Relaxed surfaces of Ca2TiRuO6 (P21/c)

Miller indices refer to the conventional cell with roughly a = 5.4 Å, b = 5.5 Å, c = 9.4 Å, beta = 125.0°. A slab's termination, or an adsorbate's site, needn't be the most stable one. Unless it was free, the lattice is the bulk crystal's, which may come from another functional.

A (001) slab (8 Ca, 24 O, 4 Ru and 4 Ti atoms, net moment 8 μB), relaxed in r2SCAN with the first 20 atoms held:
40
Lattice="5.3698 0 0 0 5.4739 0 0 0 28.7356" pbc="T T F"
O 5.049 0.098 6.262
O 3.094 2.868 6.281
Ca 5.303 2.432 6.512
Ca 2.799 5.171 6.508
O 1.646 1.119 7.864
O 1.122 3.826 7.866
Ti 2.683 2.705 8.127
Ru 0.027 5.455 8.166
O 4.295 1.639 8.48
O 3.76 4.348 8.491
Ca 2.751 0.263 10.101
O 2.266 2.634 10.083
Ca 5.326 3 10.094
O 0.441 5.371 10.111
O 4.291 1.59 11.688
O 3.809 4.346 11.691
Ti 0.015 0 12.009
Ru 2.7 2.737 12.009
O 1.59 1.127 12.327
O 1.108 3.884 12.329
O 4.955 0.101 13.898
Ca 0.086 2.473 13.937
O 3.148 2.833 13.942
Ca 2.648 5.209 13.923
O 1.599 1.146 15.51
O 1.162 3.857 15.509
Ti 2.723 2.721 15.813
Ru 0.023 5.463 15.818
O 4.275 1.611 16.171
O 3.822 4.333 16.156
O 2.279 2.642 17.748
O 0.48 5.368 17.743
Ca 2.797 0.211 17.86
Ca 5.319 2.953 17.853
O 4.186 1.505 19.375
O 3.963 4.271 19.356
Ti 0.1 0.077 19.533
Ru 2.657 2.792 19.61
O 1.495 1.196 19.863
O 1.236 3.948 19.935

A (001) slab (8 Ca, 24 O, 4 Ru and 4 Ti atoms, net moment 8 μB), relaxed in r2SCAN with the first 20 atoms held:
40
Lattice="5.3698 0 0 0 5.4739 0 0 0 28.7356" pbc="T T F"
O 1.224 3.953 6.303
O 1.488 1.199 6.362
Ru 2.65 2.794 6.62
Ti 0.094 0.077 6.693
O 4.178 1.509 6.858
O 3.952 4.276 6.876
Ca 2.79 0.215 8.372
Ca 5.308 2.957 8.381
O 2.271 2.641 8.484
O 0.471 5.376 8.487
O 4.282 1.609 10.086
O 3.801 4.327 10.083
Ru 0.022 0 10.404
Ti 2.707 2.737 10.404
O 1.614 1.147 10.724
O 1.132 3.864 10.721
O 4.959 0.103 12.329
Ca 0.074 2.474 12.312
O 3.133 2.84 12.301
Ca 2.648 5.211 12.319
O 1.576 1.119 13.909
O 1.102 3.879 13.919
Ti 0.003 0.006 14.214
Ru 2.69 2.741 14.232
O 4.282 1.599 14.544
O 3.81 4.359 14.54
Ca 2.736 0.272 16.109
O 2.255 2.632 16.146
Ca 5.312 3.013 16.126
O 0.422 5.373 16.143
O 3.739 4.36 17.742
O 4.278 1.65 17.753
Ti 2.667 2.711 18.108
Ru 0.007 5.463 18.071
O 1.624 1.131 18.376
O 1.105 3.835 18.37
Ca 5.287 2.443 19.721
Ca 2.778 5.179 19.722
O 5.028 0.109 19.973
O 3.078 2.878 19.952

A (001) slab with H2O added as an adsorbate (16 Ca, 2 H, 49 O, 8 Ru and 8 Ti atoms, net moment 16 μB), relaxed in r2SCAN with the first 40 atoms held:
83
Lattice="5.3698 5.4739 0 -5.3698 5.4739 0 0 0 28.7356" pbc="T T F"
O -2.276 2.868 6.281
O -0.321 5.572 6.262
O 5.049 5.572 6.262
O -2.276 8.342 6.281
Ca -0.066 2.432 6.512
Ca -2.571 5.171 6.508
Ca 2.799 5.171 6.508
Ca -0.066 7.905 6.512
O 1.122 3.826 7.866
O -3.724 6.593 7.864
O 1.646 6.593 7.864
O 1.122 9.3 7.866
Ti -2.687 8.178 8.127
Ti 2.683 8.178 8.127
Ru -5.343 5.455 8.166
Ru 0.027 5.455 8.166
O -1.075 1.639 8.48
O -1.61 4.348 8.491
O 3.76 4.348 8.491
O -1.075 7.113 8.48
O 2.266 2.634 10.083
Ca -0.044 3 10.094
O -4.929 5.371 10.111
O 0.441 5.371 10.111
Ca -2.619 5.737 10.101
Ca 2.751 5.737 10.101
O 2.266 8.108 10.083
Ca -0.044 8.474 10.094
O -1.079 1.59 11.688
O -1.56 4.346 11.691
O 3.809 4.346 11.691
O -1.079 7.064 11.688
Ru -2.67 2.737 12.009
Ti -5.355 5.474 12.009
Ti 0.015 5.474 12.009
Ru -2.67 8.211 12.009
O 1.108 3.884 12.329
O -3.78 6.601 12.327
O 1.59 6.601 12.327
O 1.108 9.358 12.329
Ca 0.074 2.481 13.939
O -2.23 2.837 13.936
Ca -2.722 5.204 13.925
Ca 2.648 5.211 13.924
O -0.416 5.575 13.898
O 4.954 5.578 13.902
Ca 0.091 7.946 13.935
O -2.218 8.31 13.944
O 1.163 3.858 15.505
O -3.771 6.625 15.504
O 1.596 6.621 15.5
O 1.159 9.341 15.498
Ti -2.663 2.724 15.844
Ru -5.347 5.468 15.813
Ru 0.025 5.463 15.814
Ti -2.644 8.194 15.813
O -1.096 1.607 16.165
O -1.543 4.333 16.158
O 3.822 4.331 16.161
O -1.095 7.085 16.178
O -4.885 5.378 17.733
O 0.492 5.363 17.737
O 2.291 8.129 17.73
O 2.264 2.634 17.754
Ca -0.059 2.959 17.84
Ca 2.809 5.704 17.847
Ca -2.566 5.682 17.865
Ca -0.035 8.431 17.857
O -1.17 1.511 19.367
O -1.394 4.287 19.386
O 3.953 4.282 19.352
O -1.176 6.99 19.378
Ti -5.257 5.538 19.527
Ti 0.119 5.559 19.521
Ru -2.688 2.781 19.641
Ru 2.656 2.796 19.614
O -3.866 6.663 19.89
O 1.506 6.667 19.861
O 1.225 9.43 19.923
O 1.224 3.941 19.971
H -1.324 3.449 21.612
O -2.18 3.006 21.725
H -2.803 3.709 21.962

A (001) slab with H2O added as an adsorbate (16 Ca, 2 H, 49 O, 8 Ru and 8 Ti atoms, net moment 16 μB), relaxed in r2SCAN with the first 40 atoms held:
83
Lattice="5.3698 5.4739 0 -5.3698 5.4739 0 0 0 28.7356" pbc="T T F"
O 1.224 3.953 6.303
O 1.224 9.427 6.303
O -3.882 6.673 6.362
O 1.488 6.673 6.362
Ru -2.72 2.794 6.62
Ru 2.65 2.794 6.62
Ti -5.276 5.551 6.693
Ti 0.094 5.551 6.693
O -1.192 1.509 6.858
O -1.417 4.276 6.876
O 3.952 4.276 6.876
O -1.192 6.983 6.858
Ca -0.062 2.957 8.381
Ca -2.579 5.689 8.372
Ca 2.79 5.689 8.372
Ca -0.062 8.43 8.381
O 2.271 2.641 8.484
O -4.899 5.376 8.487
O 0.471 5.376 8.487
O 2.271 8.115 8.484
O -1.087 1.609 10.086
O -1.569 4.327 10.083
O 3.801 4.327 10.083
O -1.087 7.083 10.086
Ti -2.663 2.737 10.404
Ru -5.348 5.474 10.404
Ru 0.022 5.474 10.404
Ti -2.663 8.211 10.404
O 1.132 3.864 10.721
O -3.756 6.621 10.724
O 1.614 6.621 10.724
O 1.132 9.338 10.721
Ca 0.074 2.474 12.312
O -2.237 2.84 12.301
Ca -2.721 5.211 12.319
Ca 2.648 5.211 12.319
O -0.411 5.577 12.329
O 4.959 5.577 12.329
Ca 0.074 7.948 12.312
O -2.237 8.314 12.301
O 1.106 3.877 13.924
O -3.793 6.595 13.913
O 1.575 6.59 13.914
O 1.104 9.35 13.919
Ru -2.678 2.737 14.232
Ti -5.363 5.478 14.217
Ti 0.001 5.476 14.218
Ru -2.679 8.215 14.235
O -1.087 1.596 14.546
O -1.562 4.357 14.541
O 3.813 4.356 14.543
O -1.092 7.072 14.548
Ca -0.061 3.003 16.142
O -4.939 5.374 16.141
O 0.41 5.367 16.145
Ca 2.731 5.737 16.11
Ca -2.626 5.752 16.126
O 2.262 8.098 16.144
Ca -0.055 8.482 16.136
O 2.257 2.639 16.161
O 3.749 4.361 17.743
O -1.099 1.626 17.764
O -1.637 4.353 17.762
O -1.094 7.123 17.768
Ti 2.65 2.733 18.104
Ru -5.347 5.458 18.067
Ru -0.004 5.459 18.07
Ti 2.669 8.173 18.103
O 1.082 3.823 18.375
O -3.728 6.601 18.388
O 1.609 6.588 18.359
O 1.106 9.296 18.357
Ca 2.845 5.269 19.739
Ca -0.085 7.923 19.74
Ca -0.098 2.402 19.809
Ca -2.624 5.148 19.756
O -2.325 2.824 19.95
O -0.373 5.593 19.994
O 5.082 5.55 19.978
O -2.282 8.397 19.967
H 1.884 3.458 20.902
H 0.595 4.555 20.883
O 1.097 3.853 21.402

A (001) slab with H2O added as an adsorbate (16 Ca, 2 H, 49 O, 8 Ru and 8 Ti atoms, net moment 16 μB), relaxed in r2SCAN with the first 40 atoms held:
83
Lattice="5.3698 5.4739 0 -5.3698 5.4739 0 0 0 28.7356" pbc="T T F"
O 1.224 3.953 6.303
O 1.224 9.427 6.303
O -3.882 6.673 6.362
O 1.488 6.673 6.362
Ru -2.72 2.794 6.62
Ru 2.65 2.794 6.62
Ti -5.276 5.551 6.693
Ti 0.094 5.551 6.693
O -1.192 1.509 6.858
O -1.417 4.276 6.876
O 3.952 4.276 6.876
O -1.192 6.983 6.858
Ca -0.062 2.957 8.381
Ca -2.579 5.689 8.372
Ca 2.79 5.689 8.372
Ca -0.062 8.43 8.381
O 2.271 2.641 8.484
O -4.899 5.376 8.487
O 0.471 5.376 8.487
O 2.271 8.115 8.484
O -1.087 1.609 10.086
O -1.569 4.327 10.083
O 3.801 4.327 10.083
O -1.087 7.083 10.086
Ti -2.663 2.737 10.404
Ru -5.348 5.474 10.404
Ru 0.022 5.474 10.404
Ti -2.663 8.211 10.404
O 1.132 3.864 10.721
O -3.756 6.621 10.724
O 1.614 6.621 10.724
O 1.132 9.338 10.721
Ca 0.074 2.474 12.312
O -2.237 2.84 12.301
Ca -2.721 5.211 12.319
Ca 2.648 5.211 12.319
O -0.411 5.577 12.329
O 4.959 5.577 12.329
Ca 0.074 7.948 12.312
O -2.237 8.314 12.301
O 1.108 3.878 13.907
O -3.777 6.6 13.885
O 1.58 6.596 13.918
O 1.104 9.359 13.908
Ru -2.668 2.743 14.238
Ti -5.358 5.473 14.228
Ti 0.008 5.475 14.217
Ru -2.682 8.205 14.234
O -1.072 1.587 14.546
O 3.789 4.338 14.534
O -1.549 4.36 14.534
O -1.088 7.066 14.554
O 2.231 2.586 16.121
O -4.94 5.361 16.108
O 0.433 5.368 16.142
Ca -2.635 5.704 16.135
Ca 2.745 5.775 16.117
O 2.309 8.136 16.13
Ca -0.015 8.461 16.123
Ca -0.072 3.003 16.155
O 3.717 4.332 17.695
O -1.595 4.359 17.745
O -1.064 1.594 17.798
O -1.08 7.125 17.757
Ru -0.007 10.883 18.039
Ru 0.029 5.474 18.071
Ti -2.703 8.156 18.088
Ti -2.612 2.742 18.207
O 1.653 6.651 18.337
O 1.075 3.792 18.373
O -3.757 6.556 18.38
O 1.111 9.328 18.382
Ca 2.562 5.111 19.727
Ca -0.111 7.992 19.735
Ca 0.092 2.296 19.859
Ca -2.498 5.31 19.885
O -2.318 8.321 19.9
O -2.176 2.922 19.975
O -0.206 5.647 19.984
O 4.781 5.338 20.056
H -5.225 5.526 20.717
O -4.022 6.235 21.378
H -3.994 6.284 22.334

A (001) slab with NH3 added as an adsorbate (16 Ca, 3 H, 1 N, 48 O, 8 Ru and 8 Ti atoms, net moment 16 μB), relaxed in r2SCAN with the first 40 atoms held:
84
Lattice="5.3698 5.4739 0 -5.3698 5.4739 0 0 0 28.7356" pbc="T T F"
O -2.276 2.868 6.281
O -0.321 5.572 6.262
O 5.049 5.572 6.262
O -2.276 8.342 6.281
Ca -0.066 2.432 6.512
Ca -2.571 5.171 6.508
Ca 2.799 5.171 6.508
Ca -0.066 7.905 6.512
O 1.122 3.826 7.866
O -3.724 6.593 7.864
O 1.646 6.593 7.864
O 1.122 9.3 7.866
Ti -2.687 8.178 8.127
Ti 2.683 8.178 8.127
Ru -5.343 5.455 8.166
Ru 0.027 5.455 8.166
O -1.075 1.639 8.48
O -1.61 4.348 8.491
O 3.76 4.348 8.491
O -1.075 7.113 8.48
O 2.266 2.634 10.083
Ca -0.044 3 10.094
O -4.929 5.371 10.111
O 0.441 5.371 10.111
Ca -2.619 5.737 10.101
Ca 2.751 5.737 10.101
O 2.266 8.108 10.083
Ca -0.044 8.474 10.094
O -1.079 1.59 11.688
O -1.56 4.346 11.691
O 3.809 4.346 11.691
O -1.079 7.064 11.688
Ru -2.67 2.737 12.009
Ti -5.355 5.474 12.009
Ti 0.015 5.474 12.009
Ru -2.67 8.211 12.009
O 1.108 3.884 12.329
O -3.78 6.601 12.327
O 1.59 6.601 12.327
O 1.108 9.358 12.329
Ca 0.093 2.471 13.934
O -2.217 2.837 13.945
Ca -2.722 5.212 13.924
Ca 2.649 5.201 13.925
O -0.417 5.578 13.901
O 4.955 5.574 13.898
Ca 0.069 7.957 13.94
O -2.232 8.311 13.93
O 1.159 3.869 15.491
O -3.774 6.62 15.495
O 1.599 6.624 15.501
O 1.165 9.332 15.507
Ti -2.644 2.72 15.813
Ru -5.342 5.463 15.815
Ru 0.023 5.468 15.81
Ti -2.668 8.197 15.856
O -1.095 1.61 16.18
O -1.547 4.331 16.165
O 3.832 4.333 16.158
O -1.095 7.081 16.163
O 2.292 2.657 17.717
O -4.864 5.368 17.744
O 0.489 5.377 17.729
Ca -0.03 2.957 17.849
O 2.257 8.1 17.756
Ca -0.068 8.434 17.837
Ca -2.556 5.715 17.852
Ca 2.807 5.68 17.86
O -1.17 1.519 19.376
O -1.419 4.284 19.357
O 3.98 4.292 19.373
O -1.164 6.981 19.379
Ti 0.119 5.531 19.519
Ti -5.26 5.553 19.523
Ru -2.715 2.794 19.615
Ru 2.682 2.782 19.669
O 1.215 3.944 19.918
O -3.858 6.648 19.909
O 1.509 6.651 19.903
O 1.223 9.398 19.994
N -2.15 8.331 21.7
H -1.136 8.396 21.729
H 2.816 3.684 22.125
H -2.464 7.502 22.192
